Relaxed crystal structures

Sr2Cu3 (R-3m), relaxed in r2SCAN:
{"group": "R-3m", "cell": {"a": 4.738, "c": 23.894}, "sites": [["Sr", "6c", 0, 0, 0.0872], ["Cu", "9e", 0.5, 0, 0]]}

SrCu6 (P-31m), relaxed in r2SCAN:
{"group": "P-31m", "cell": {"a": 4.276, "c": 7.525}, "sites": [["Sr", "1a", 0, 0, 0], ["Cu", "6k", 0.3368, 0, 0.3583]]}

Cu2As2O7 (C2/m), relaxed in r2SCAN:
{"group": "C2/m", "cell": {"a": 5.329, "b": 8.355, "c": 6.87, "beta": 98.5}, "sites": [["Cu", "4g", 0, 0.3215, 0], ["As", "4i", 0.0141, 0, 0.7505], ["O", "2c", 0, 0, 0.5], ["O", "4i", 0.3295, 0, 0.8432], ["O", "8j", 0.1379, 0.1647, 0.1917]]}

SrCu3 (R-3m), no spin, relaxed in r2SCAN:
{"group": "R-3m", "cell": {"a": 4.174, "c": 15.705}, "sites": [["Sr", "3a", 0, 0, 0], ["Cu", "3b", 0, 0, 0.5], ["Cu", "6c", 0, 0, 0.1894]]}

SrCu3 (P-62m), relaxed in r2SCAN:
{"group": "P-62m", "cell": {"a": 4.234, "c": 5.371}, "sites": [["Sr", "1a", 0, 0, 0], ["Cu", "3g", 0.3409, 0, 0.5]]}

Mn2As2O7 (P-31m), relaxed in r2SCAN:
{"group": "P-31m", "cell": {"a": 5.169, "c": 6.872}, "sites": [["Mn", "2c", "1/3", "2/3", 0], ["As", "2e", 0, 0, 0.2502], ["O", "1b", 0, 0, 0.5], ["O", "6k", 0.3115, 0, 0.1778]]}

Sr4Cu5 (P2/m), no spin, relaxed in r2SCAN:
{"group": "P2/m", "cell": {"a": 7.406, "b": 4.304, "c": 8.284, "beta": 107.37}, "sites": [["Cu", "1a", 0, 0, 0], ["Sr", "2m", 0.4121, 0, 0.2454], ["Sr", "2n", 0.917, 0.5, 0.2412], ["Cu", "2m", 0.1678, 0, 0.5017], ["Cu", "2n", 0.3346, 0.5, 0.5041]]}

SrCuMn2O6 (C2/m), relaxed in r2SCAN:
{"group": "C2/m", "cell": {"a": 5.135, "b": 8.521, "c": 6.294, "beta": 110.89}, "sites": [["Cu", "2a", 0, 0, 0], ["Mn", "4g", 0, 0.3346, 0], ["Sr", "2d", 0, 0.5, 0.5], ["O", "4i", 0.6959, 0, 0.1865], ["O", "8j", 0.2492, 0.172, 0.1656]]}

SrCuMnAsO6 (C2), relaxed in r2SCAN:
{"group": "C2", "cell": {"a": 5.282, "b": 8.517, "c": 5.947, "beta": 104.04}, "sites": [["As", "2a", 0, 0, 0], ["Cu", "2a", 0, 0.3266, 0], ["Mn", "2a", 0, 0.6699, 0], ["Sr", "2b", 0, 0.4793, 0.5], ["O", "4c", 0.7227, 0.0027, 0.1611], ["O", "4c", 0.184, 0.149, 0.1875], ["O", "4c", 0.1654, 0.8417, 0.1872]]}

SrCuMn2O6 (C2/m), relaxed in PBE:
{"group": "C2/m", "cell": {"a": 5.209, "b": 8.594, "c": 6.322, "beta": 111.13}, "sites": [["Cu", "2a", 0, 0, 0], ["Mn", "4g", 0, 0.3349, 0], ["Sr", "2d", 0, 0.5, 0.5], ["O", "4i", 0.6937, 0, 0.1884], ["O", "8j", 0.2503, 0.1718, 0.1652]]}
